Relaxed structures from a DFT study of Cl on Te's site at the coherent twin boundary on (111) in ZnTe (F-43m)

They can include metastable forms and reference structures, such as a clean host or a free molecule. Learned potentials proposed many of the starting structures, and made any amorphous part.

A guest at one site (ClTe119Zn120, charge +1), relaxed in r2SCAN:
240
Lattice="12.9704 -7.4884 0 0 14.9769 0 0 0 35.3345" pbc="T T T"
Zn 4.313 0.023 -0.003
Zn 6.46 3.742 -0.003
Te 6.474 -3.736 2.629
Te 10.789 -3.739 2.624
Te 8.65 -0.001 2.617
Te 12.956 0.015 2.624
Te 10.796 3.75 2.629
Te 2.129 3.764 2.646
Te 4.315 7.502 2.626
Te 8.635 7.495 2.629
Te 12.954 7.489 2.626
Te 2.15 11.24 2.629
Te 4.311 0.023 2.679
Te 6.459 3.744 2.679
Zn 12.937 -4.997 3.492
Zn 6.495 -1.239 3.481
Zn 10.81 -1.249 3.509
Zn 4.273 2.525 3.475
Zn 8.644 2.484 3.481
Zn 12.96 2.506 3.512
Zn 10.792 6.244 3.508
Zn 2.149 6.272 3.492
Zn 6.474 6.261 3.503
Zn 4.312 9.998 3.508
Zn 8.633 9.989 3.512
Zn 2.138 13.729 3.503
Te 12.962 -4.967 6.141
Te 6.474 -1.286 6.142
Te 8.674 2.525 6.142
Cl 4.118 2.615 6.095
Te 2.135 6.236 6.141
Te 2.192 -1.212 6.153
Te 10.795 -1.24 6.158
Te 6.469 6.196 6.153
Te 10.811 6.24 6.158
Te 0.019 10.002 6.161
Te 4.325 9.983 6.158
Te 8.641 9.96 6.161
Zn 2.106 1.267 7.039
Zn 4.279 5.032 7.039
Zn 8.657 -2.527 7.059
Zn 12.946 -2.482 7.063
Zn 10.841 1.255 7.059
Zn 8.655 5.014 7.086
Zn 2.171 8.737 7.06
Zn 6.471 8.714 7.059
Zn 10.813 8.729 7.06
Zn 0.013 12.505 7.059
Zn 4.309 12.463 7.085
Zn 6.861 1.031 7.209
Te 10.819 -6.244 9.707
Te 8.654 -2.506 9.708
Te 10.82 1.247 9.708
Te 2.184 1.259 9.671
Te -0.001 4.993 9.706
Te 4.325 4.968 9.671
Te 8.657 4.991 9.721
Te 2.17 8.729 9.707
Te 6.489 8.727 9.706
Te 0.01 12.482 9.706
Te 4.33 12.473 9.721
Te 6.494 1.243 9.754
Zn 6.496 -1.279 10.624
Zn 2.169 -1.248 10.594
Zn 10.81 -1.249 10.608
Zn 0.007 2.499 10.592
Zn 4.307 2.506 10.613
Zn 8.679 2.502 10.624
Zn 2.163 6.233 10.592
Zn 6.488 6.234 10.594
Zn 10.824 6.242 10.61
Zn 0.013 9.984 10.604
Zn 4.329 9.97 10.61
Zn 8.654 9.973 10.604
Te 10.816 -1.252 13.242
Te 2.166 -1.243 13.231
Te 0.011 2.491 13.229
Te 4.333 2.491 13.239
Te 2.172 6.234 13.229
Te 6.483 6.234 13.231
Te 10.815 6.237 13.244
Te 0.009 9.983 13.24
Te 4.33 9.981 13.244
Te 8.653 9.978 13.24
Te 6.494 -1.255 13.253
Te 8.658 2.492 13.253
Zn 10.818 -3.751 14.124
Zn 0.005 -0.001 14.131
Zn 4.328 -0.008 14.131
Zn 8.658 -0.006 14.139
Zn 2.166 3.742 14.127
Zn 6.495 3.745 14.131
Zn 10.822 3.743 14.136
Zn 0.01 7.484 14.125
Zn 4.327 7.485 14.131
Zn 8.648 7.481 14.125
Zn 2.168 11.235 14.125
Zn 6.493 11.222 14.136
Te 6.49 -3.748 16.774
Te 10.814 -3.748 16.765
Te 0.004 -0.001 16.769
Te 4.327 -0.001 16.769
Te 8.652 -0.003 16.775
Te 2.166 3.742 16.766
Te 6.488 3.742 16.769
Te 10.814 3.742 16.774
Te 0.006 7.486 16.765
Te 4.326 7.486 16.769
Te 8.648 7.484 16.766
Te 2.166 11.234 16.766
Zn 4.327 -2.498 17.657
Zn 8.653 -2.501 17.657
Zn 2.165 1.247 17.657
Zn 6.489 1.246 17.657
Zn 10.816 1.245 17.657
Zn 0.004 4.99 17.654
Zn 4.326 4.991 17.657
Zn 8.65 4.99 17.657
Zn 2.165 8.737 17.654
Zn 6.488 8.732 17.658
Zn 10.81 8.733 17.654
Zn 0.005 12.48 17.658
Te 10.809 -6.241 20.297
Te 4.325 -2.496 20.299
Te 8.649 -2.498 20.3
Te 2.163 1.248 20.299
Te 6.486 1.248 20.299
Te 10.811 1.247 20.3
Te 0.002 4.992 20.297
Te 4.324 4.992 20.299
Te 8.648 4.992 20.299
Te 2.163 8.737 20.297
Te 6.486 8.735 20.3
Te 0.002 12.481 20.3
Zn 8.648 -4.994 21.183
Zn 2.163 -1.248 21.184
Zn 6.487 -1.249 21.182
Zn 10.81 -1.249 21.183
Zn 0 2.495 21.181
Zn 4.324 2.496 21.183
Zn 8.648 2.495 21.182
Zn 2.162 6.241 21.181
Zn 6.485 6.239 21.183
Zn 10.809 6.24 21.182
Zn 0.002 9.985 21.183
Zn 4.324 9.984 21.182
Te 8.645 -4.992 23.829
Te 12.969 -4.992 23.828
Te 2.16 -1.246 23.829
Te 6.484 -1.247 23.828
Te 10.807 -1.247 23.828
Te 4.321 2.497 23.828
Te 8.645 2.497 23.828
Te 12.969 2.498 23.829
Te 2.16 6.242 23.828
Te 6.483 6.241 23.829
Te 10.807 6.242 23.828
Te 4.322 9.986 23.828
Zn 12.967 -7.487 24.716
Zn 6.483 -3.743 24.714
Zn 10.807 -3.743 24.713
Zn 4.321 0.001 24.714
Zn 8.645 0.001 24.715
Zn 12.969 0.001 24.713
Zn 2.159 3.746 24.713
Zn 6.483 3.745 24.714
Zn 10.806 3.746 24.714
Zn 4.321 7.49 24.716
Zn 8.644 7.489 24.714
Zn 2.16 11.235 24.714
Te 6.48 -3.74 27.373
Te 10.805 -3.742 27.373
Te 4.318 0.004 27.374
Te 8.643 0.003 27.375
Te 12.967 0.003 27.373
Te 2.157 3.747 27.373
Te 6.48 3.747 27.374
Te 10.803 3.747 27.373
Te 4.319 7.494 27.376
Te 8.641 7.491 27.373
Te 12.964 7.49 27.376
Te 2.157 11.237 27.373
Zn 8.642 -4.989 28.252
Zn 12.966 -4.99 28.255
Zn 2.157 -1.244 28.256
Zn 6.48 -1.244 28.255
Zn 10.805 -1.246 28.253
Zn 4.318 2.5 28.255
Zn 8.641 2.499 28.255
Zn 12.966 2.499 28.252
Zn 2.158 6.243 28.255
Zn 6.48 6.243 28.256
Zn 10.801 6.242 28.258
Zn 4.319 9.991 28.258
Te 8.64 -4.988 30.902
Te 12.963 -4.989 30.908
Te 2.153 -1.243 30.908
Te 6.477 -1.241 30.908
Te 10.804 -1.245 30.905
Te 4.315 2.501 30.907
Te 8.637 2.5 30.908
Te 12.963 2.501 30.902
Te 2.156 6.245 30.908
Te 6.476 6.246 30.908
Te 10.795 6.241 30.91
Te 4.316 9.997 30.91
Zn 4.315 -2.483 31.79
Zn 8.64 -2.492 31.773
Zn 12.965 -2.493 31.782
Zn 2.155 1.253 31.782
Zn 6.475 1.254 31.782
Zn 10.802 1.252 31.773
Zn 4.316 4.996 31.782
Zn 8.632 4.993 31.79
Zn 12.96 4.996 31.777
Zn 2.155 8.743 31.777
Zn 6.477 8.744 31.777
Zn 10.8 8.739 31.777
Te 8.638 -2.492 34.428
Te 12.963 -2.492 34.44
Te 2.151 1.254 34.442
Te 6.474 1.255 34.444
Te 10.801 1.255 34.428
Te 4.313 4.999 34.442
Te 12.957 4.996 34.433
Te 2.153 8.746 34.433
Te 6.475 8.746 34.433
Te 10.796 8.74 34.433
Te 4.313 -2.475 34.452
Te 8.623 4.991 34.452
Zn 6.476 -3.735 35.306
Zn 10.797 -3.741 35.302
Zn 8.642 0.003 35.294
Zn 12.962 0.008 35.302
Zn 2.156 3.748 35.309
Zn 10.796 3.749 35.306
Zn 4.314 7.5 35.304
Zn 8.633 7.494 35.307
Zn 12.956 7.491 35.304
Zn 2.151 11.242 35.307

A guest at one site (ClTe119Zn120, charge +1), relaxed in r2SCAN:
240
Lattice="12.9704 -7.4884 0 0 14.9769 0 0 0 35.3345" pbc="T T T"
Te 10.808 -3.744 2.623
Te 0 0 2.621
Te 4.324 -0.001 2.623
Te 8.647 0 2.621
Te 2.161 3.744 2.623
Te 6.486 3.744 2.623
Te 10.81 3.745 2.623
Te -0.001 7.489 2.623
Te 4.324 7.488 2.621
Te 8.649 7.489 2.623
Te 2.162 11.231 2.623
Te 6.486 11.231 2.623
Zn 8.647 -4.993 3.498
Zn 12.969 -4.993 3.491
Zn 6.487 -1.25 3.491
Zn 10.808 -1.248 3.496
Zn 4.324 2.496 3.487
Zn 8.649 2.495 3.491
Zn 2.162 6.242 3.491
Zn 6.486 6.242 3.491
Zn 10.81 6.241 3.496
Zn 0 9.984 3.498
Zn 4.324 9.983 3.496
Zn 2.161 13.727 3.491
Te 12.966 -4.991 6.149
Te 6.487 -1.253 6.149
Te 8.652 2.497 6.149
Te 2.158 6.243 6.149
Te 6.489 6.243 6.149
Te 2.161 13.724 6.149
Te 8.647 -4.993 6.155
Te 10.806 -1.246 6.153
Te 4.324 2.496 6.154
Te 10.813 6.242 6.153
Te 0 9.984 6.155
Te 4.324 9.98 6.153
Zn 10.807 -6.24 7.035
Zn 8.648 -2.498 7.035
Zn 12.968 -2.495 7.022
Zn 2.152 1.242 7.009
Zn 6.495 1.242 7.009
Zn 10.811 1.248 7.035
Zn 4.324 5.003 7.009
Zn 8.651 4.994 7.022
Zn 2.161 8.738 7.035
Zn 6.487 8.738 7.035
Zn 0 12.479 7.035
Zn 4.324 12.477 7.022
Te 10.809 -6.237 9.703
Te 8.644 -2.498 9.703
Te 12.957 -2.489 9.69
Te 2.122 1.225 9.699
Te 6.525 1.225 9.699
Te 10.809 1.251 9.704
Te 4.324 5.038 9.699
Te 8.661 5 9.69
Te 2.159 8.734 9.703
Te 6.488 8.734 9.703
Te 0.003 12.479 9.703
Te 4.324 12.464 9.69
Zn 4.324 2.496 10.126
Zn 8.647 -4.993 10.596
Zn 12.948 -4.965 10.587
Zn 6.473 -1.282 10.587
Zn 10.797 -1.242 10.592
Zn 8.67 2.524 10.587
Zn 2.126 6.246 10.587
Zn 6.521 6.246 10.587
Zn 10.821 6.247 10.592
Zn 0 9.984 10.596
Zn 4.324 9.971 10.592
Zn 2.175 13.695 10.587
Te 8.647 -4.993 13.241
Te 10.817 -1.253 13.236
Te 2.172 -1.205 13.232
Te 6.475 -1.206 13.232
Te 0.043 2.483 13.232
Te 8.605 2.483 13.232
Te 2.194 6.21 13.232
Te 6.453 6.21 13.232
Te 10.8 6.235 13.236
Te 0 9.984 13.241
Te 4.324 9.994 13.236
Cl 4.324 2.496 13.473
Zn 10.827 -3.751 14.128
Zn 6.482 -3.726 14.128
Zn 8.663 -0.01 14.138
Zn 10.791 3.738 14.128
Zn 0.014 7.476 14.128
Zn 4.323 7.506 14.138
Zn 8.633 7.476 14.128
Zn 12.955 7.479 14.138
Zn 2.166 11.251 14.128
Zn 4.324 -0.019 14.178
Zn 2.146 3.753 14.178
Zn 6.503 3.754 14.179
Te 6.488 -3.737 16.766
Te 10.814 -3.75 16.766
Te 4.324 0.024 16.787
Te 8.654 -0.004 16.772
Te 2.183 3.732 16.787
Te 6.465 3.732 16.787
Te 10.804 3.738 16.766
Te 0.007 7.486 16.766
Te 4.324 7.496 16.772
Te 8.64 7.486 16.766
Te 12.964 7.484 16.772
Te 2.16 11.239 16.766
Zn 8.653 -2.501 17.661
Zn 12.969 -2.496 17.653
Zn 2.143 1.237 17.681
Zn 6.504 1.236 17.681
Zn 10.816 1.245 17.662
Zn 4.323 5.014 17.681
Zn 8.649 4.993 17.653
Zn 12.965 4.988 17.661
Zn 2.161 8.743 17.661
Zn 6.486 8.743 17.662
Zn 10.802 8.733 17.661
Zn 4.324 12.479 17.653
Te 4.324 -2.492 20.292
Te 8.65 -2.498 20.298
Te 2.16 1.246 20.31
Te 6.488 1.246 20.31
Te 10.812 1.246 20.298
Te 0.005 4.99 20.292
Te 4.324 4.995 20.31
Te 8.643 4.99 20.292
Te 12.968 4.99 20.298
Te 2.162 8.739 20.298
Te 6.485 8.739 20.298
Te 10.806 8.735 20.298
Zn 8.647 -4.993 21.189
Zn 12.965 -4.992 21.189
Zn 6.488 -1.254 21.189
Zn 10.812 -1.25 21.184
Zn 4.324 2.496 21.191
Zn 8.653 2.496 21.189
Zn 2.158 6.245 21.189
Zn 6.489 6.245 21.189
Zn 10.805 6.238 21.184
Zn 0 9.984 21.189
Zn 4.324 9.988 21.184
Zn 2.16 13.723 21.189
Te 8.647 -4.993 23.827
Te 6.486 -1.25 23.827
Te 10.81 -1.249 23.824
Te -0.001 2.496 23.827
Te 4.324 2.496 23.829
Te 8.649 2.496 23.827
Te 2.161 6.241 23.827
Te 6.487 6.241 23.827
Te 10.807 6.239 23.824
Te 0 9.984 23.827
Te 4.324 9.986 23.824
Te 2.162 13.727 23.827
Zn 6.485 -3.746 24.718
Zn 10.808 -3.744 24.718
Zn 4.324 -0.002 24.717
Zn 8.649 -0.001 24.715
Zn 2.161 3.744 24.717
Zn 6.486 3.744 24.717
Zn 10.81 3.744 24.718
Zn -0.001 7.488 24.718
Zn 4.324 7.49 24.715
Zn 8.648 7.488 24.718
Zn 2.162 11.231 24.718
Zn -0.001 14.976 24.715
Te 6.485 -3.745 27.37
Te 10.809 -3.744 27.37
Te 0 0 27.368
Te 4.324 -0.001 27.369
Te 8.648 0 27.368
Te 2.162 3.744 27.369
Te 6.486 3.744 27.369
Te 10.809 3.744 27.37
Te 0 7.488 27.37
Te 4.324 7.489 27.368
Te 8.648 7.488 27.37
Te 2.162 11.232 27.37
Zn 8.647 -4.993 28.255
Zn 2.162 -1.248 28.255
Zn 6.486 -1.248 28.255
Zn 10.809 -1.248 28.256
Zn 0 2.496 28.255
Zn 4.324 2.496 28.254
Zn 8.648 2.496 28.255
Zn 2.162 6.24 28.255
Zn 6.486 6.24 28.255
Zn 10.809 6.24 28.256
Zn 0.001 9.984 28.255
Zn 4.324 9.984 28.256
Te 8.647 -4.993 30.9
Te 2.162 -1.248 30.899
Te 6.486 -1.248 30.899
Te 10.809 -1.248 30.9
Te 0 2.496 30.899
Te 4.324 2.496 30.899
Te 8.647 2.496 30.899
Te 2.162 6.24 30.899
Te 6.485 6.24 30.899
Te 10.809 6.24 30.9
Te 0 9.984 30.9
Te 4.324 9.984 30.9
Zn 10.809 -6.24 31.778
Zn 4.324 -2.496 31.778
Zn 8.647 -2.496 31.778
Zn 2.162 1.248 31.777
Zn 6.486 1.248 31.777
Zn 10.809 1.248 31.778
Zn 0.001 4.992 31.778
Zn 4.324 4.992 31.777
Zn 8.647 4.992 31.778
Zn 2.162 8.736 31.778
Zn 6.486 8.736 31.778
Zn 0.001 12.48 31.778
Te 10.809 -6.24 34.428
Te 4.324 -2.496 34.428
Te 8.647 -2.497 34.428
Te 2.162 1.248 34.427
Te 6.485 1.248 34.427
Te 10.809 1.248 34.428
Te 0 4.992 34.428
Te 4.324 4.992 34.427
Te 8.647 4.992 34.428
Te 2.162 8.736 34.428
Te 6.486 8.736 34.428
Te 0.001 12.48 34.428
Zn 6.486 -3.745 35.303
Zn 10.809 -3.744 35.303
Zn 0 0 35.302
Zn 4.324 0 35.302
Zn 8.648 0 35.302
Zn 2.162 3.744 35.302
Zn 6.485 3.744 35.302
Zn 10.81 3.744 35.303
Zn 0 7.488 35.303
Zn 4.324 7.488 35.302
Zn 8.648 7.488 35.303
Zn 2.162 11.232 35.303

A guest at one site (ClTe119Zn120, charge +1), relaxed in r2SCAN:
240
Lattice="12.9704 -7.4884 0 0 14.9769 0 0 0 35.3345" pbc="T T T"
Te 6.489 -3.745 2.631
Te 10.815 -3.749 2.633
Te 0.002 -0.002 2.632
Te 4.327 -0.002 2.633
Te 8.65 -0.002 2.629
Te 2.165 3.742 2.634
Te 6.488 3.742 2.633
Te 10.811 3.741 2.631
Te 0.007 7.485 2.633
Te 4.327 7.487 2.631
Te 8.646 7.484 2.633
Te 2.165 11.236 2.633
Zn 8.65 -4.995 3.502
Zn 10.813 -1.251 3.5
Zn 2.164 -1.245 3.512
Zn 6.49 -1.249 3.505
Zn 0.007 2.491 3.511
Zn 4.327 2.494 3.502
Zn 8.65 2.492 3.505
Zn 2.17 6.237 3.511
Zn 6.484 6.237 3.512
Zn 10.811 6.238 3.502
Zn 0.004 9.983 3.502
Zn 4.327 9.984 3.503
Te 6.491 -1.25 6.163
Te 10.813 -1.251 6.154
Te 2.167 -1.242 6.171
Te 0.013 2.488 6.171
Te 4.331 2.492 6.164
Te 8.651 2.492 6.163
Te 2.175 6.233 6.171
Te 6.482 6.233 6.171
Te 10.813 6.237 6.157
Te 0.007 9.983 6.157
Te 4.329 9.982 6.157
Te 8.652 9.979 6.157
Zn 10.813 -6.244 7.035
Zn 4.328 -2.5 7.034
Zn 8.654 -2.502 7.032
Zn 6.489 1.246 7.038
Zn 10.817 1.245 7.032
Zn 0.003 4.99 7.026
Zn 8.653 4.991 7.034
Zn 2.167 8.735 7.036
Zn 6.489 8.733 7.036
Zn 0.005 12.479 7.036
Zn 2.18 1.252 7.062
Zn 4.329 4.975 7.062
Te 10.816 -6.245 9.703
Te 8.656 -2.507 9.699
Te 12.962 -2.491 9.695
Te 6.513 1.232 9.72
Te 10.822 1.245 9.699
Te 8.656 4.994 9.701
Te 2.169 8.732 9.703
Te 6.49 8.733 9.703
Te 0.006 12.478 9.703
Te 4.327 12.472 9.701
Te 2.183 1.253 9.754
Te 4.33 4.972 9.754
Zn 12.967 -4.977 10.561
Zn 6.493 -1.275 10.573
Zn 10.802 -1.244 10.591
Zn 4.369 2.47 10.56
Zn 8.674 2.502 10.573
Zn 2.147 6.235 10.561
Zn 6.502 6.244 10.58
Zn 10.818 6.238 10.588
Zn 0.008 9.983 10.588
Zn 4.33 9.977 10.588
Zn 8.652 9.977 10.588
Zn 2.167 13.712 10.58
Te 12.937 -5.019 13.22
Te 10.816 -1.252 13.239
Te 2.173 -1.203 13.229
Te 6.506 -1.239 13.221
Cl 4.522 2.384 13.157
Te 8.649 2.473 13.221
Te 6.451 6.208 13.229
Te 10.799 6.242 13.237
Te 2.168 6.283 13.22
Te -0.001 10.011 13.237
Te 4.317 9.991 13.237
Te 8.624 9.972 13.237
Zn 10.771 -3.747 14.133
Zn 4.361 -0.036 14.113
Zn 8.665 -0.011 14.14
Zn 12.954 0.034 14.133
Zn 6.537 3.731 14.113
Zn 10.799 3.753 14.132
Zn 8.628 7.471 14.13
Zn 6.473 11.236 14.132
Zn 2.168 11.258 14.13
Zn 4.336 7.51 14.153
Zn 12.958 7.466 14.153
Zn 1.78 3.964 14.277
Te 4.317 0.044 16.737
Te 6.444 3.727 16.737
Te 6.476 -3.73 16.769
Te 10.798 -3.743 16.772
Te 8.644 0.002 16.775
Te 12.964 0.009 16.772
Te 2.162 3.744 16.812
Te 10.791 3.744 16.769
Te 4.314 7.51 16.781
Te 8.626 7.49 16.768
Te 12.947 7.486 16.781
Te 2.15 11.25 16.767
Zn 4.314 -2.474 17.639
Zn 8.623 4.99 17.639
Zn 8.638 -2.492 17.669
Zn 12.941 -2.48 17.679
Zn 2.134 1.223 17.667
Zn 6.489 1.245 17.669
Zn 10.8 1.253 17.669
Zn 4.331 5.029 17.667
Zn 12.952 4.987 17.669
Zn 10.784 8.74 17.667
Zn 2.146 8.756 17.667
Zn 6.48 8.755 17.669
Te 4.313 -2.478 20.281
Te 8.638 -2.492 20.305
Te 12.959 -2.49 20.309
Te 2.153 1.253 20.3
Te 6.476 1.253 20.3
Te 10.8 1.253 20.305
Te 4.315 4.997 20.299
Te 8.626 4.992 20.282
Te 12.957 4.995 20.304
Te 2.153 8.747 20.303
Te 6.476 8.746 20.304
Te 10.795 8.739 20.303
Zn 8.637 -4.986 21.196
Zn 12.957 -4.991 21.19
Zn 6.475 -1.245 21.19
Zn 10.795 -1.241 21.197
Zn 4.316 2.5 21.19
Zn 8.639 2.503 21.19
Zn 12.96 2.501 21.196
Zn 6.477 6.249 21.19
Zn 10.789 6.239 21.182
Zn 2.153 6.251 21.19
Zn 4.314 10.002 21.182
Zn 2.15 13.731 21.19
Te 8.639 -4.988 23.833
Te 12.963 -4.989 23.828
Te 2.154 -1.244 23.827
Te 6.477 -1.243 23.828
Te 10.801 -1.244 23.834
Te 4.315 2.501 23.828
Te 8.638 2.501 23.828
Te 12.963 2.5 23.833
Te 2.155 6.245 23.828
Te 6.477 6.245 23.827
Te 10.797 6.242 23.823
Te 4.316 9.994 23.823
Zn 6.477 -3.739 24.722
Zn 10.802 -3.741 24.723
Zn 4.315 0.004 24.721
Zn 8.638 0.005 24.722
Zn 12.964 0.004 24.723
Zn 2.154 3.748 24.721
Zn 6.477 3.749 24.721
Zn 10.8 3.748 24.722
Zn 4.317 7.497 24.717
Zn 8.639 7.492 24.722
Zn 12.959 7.49 24.717
Zn 2.155 11.237 24.722
Te 6.48 -3.741 27.374
Te 10.804 -3.742 27.375
Te 4.318 0.003 27.373
Te 8.642 0.003 27.373
Te 12.966 0.003 27.375
Te 2.157 3.747 27.373
Te 6.48 3.747 27.373
Te 10.803 3.747 27.374
Te 4.319 7.493 27.37
Te 8.642 7.491 27.373
Te 12.964 7.49 27.37
Te 2.157 11.236 27.373
Zn 8.642 -4.99 28.261
Zn 12.966 -4.991 28.261
Zn 2.156 -1.245 28.26
Zn 6.48 -1.245 28.262
Zn 10.804 -1.245 28.262
Zn 4.319 2.499 28.261
Zn 8.642 2.499 28.262
Zn 12.966 2.499 28.261
Zn 2.159 6.244 28.261
Zn 6.48 6.244 28.26
Zn 10.804 6.243 28.262
Zn 4.319 9.988 28.262
Te 8.645 -4.991 30.906
Te 12.968 -4.992 30.905
Te 2.159 -1.247 30.905
Te 6.483 -1.247 30.906
Te 10.807 -1.247 30.906
Te 4.321 2.497 30.905
Te 8.645 2.497 30.906
Te 12.969 2.497 30.906
Te 2.16 6.242 30.905
Te 6.483 6.242 30.905
Te 10.806 6.241 30.906
Te 4.321 9.986 30.906
Zn 10.807 -6.24 31.786
Zn 4.321 -2.495 31.785
Zn 8.646 -2.496 31.786
Zn 2.16 1.249 31.786
Zn 6.483 1.249 31.785
Zn 10.807 1.249 31.786
Zn -0.001 4.993 31.785
Zn 4.322 4.993 31.786
Zn 8.645 4.993 31.785
Zn 12.969 4.993 31.786
Zn 2.16 8.738 31.786
Zn 6.483 8.737 31.786
Te 4.324 -2.496 34.435
Te 8.649 -2.497 34.436
Te 2.162 1.248 34.436
Te 6.485 1.248 34.435
Te 10.811 1.247 34.436
Te 0.001 4.992 34.435
Te 4.324 4.992 34.436
Te 8.647 4.991 34.435
Te 2.163 8.738 34.437
Te 6.485 8.736 34.436
Te 10.808 8.735 34.437
Te 0 12.48 34.436
Zn 6.486 -3.744 35.312
Zn 10.811 -3.746 35.314
Zn 0.001 0 35.312
Zn 4.324 0 35.313
Zn 8.648 -0.001 35.31
Zn 2.163 3.744 35.313
Zn 6.486 3.744 35.313
Zn 10.809 3.743 35.312
Zn 0.003 7.487 35.314
Zn 4.324 7.488 35.312
Zn 8.646 7.487 35.314
Zn 2.163 11.235 35.314
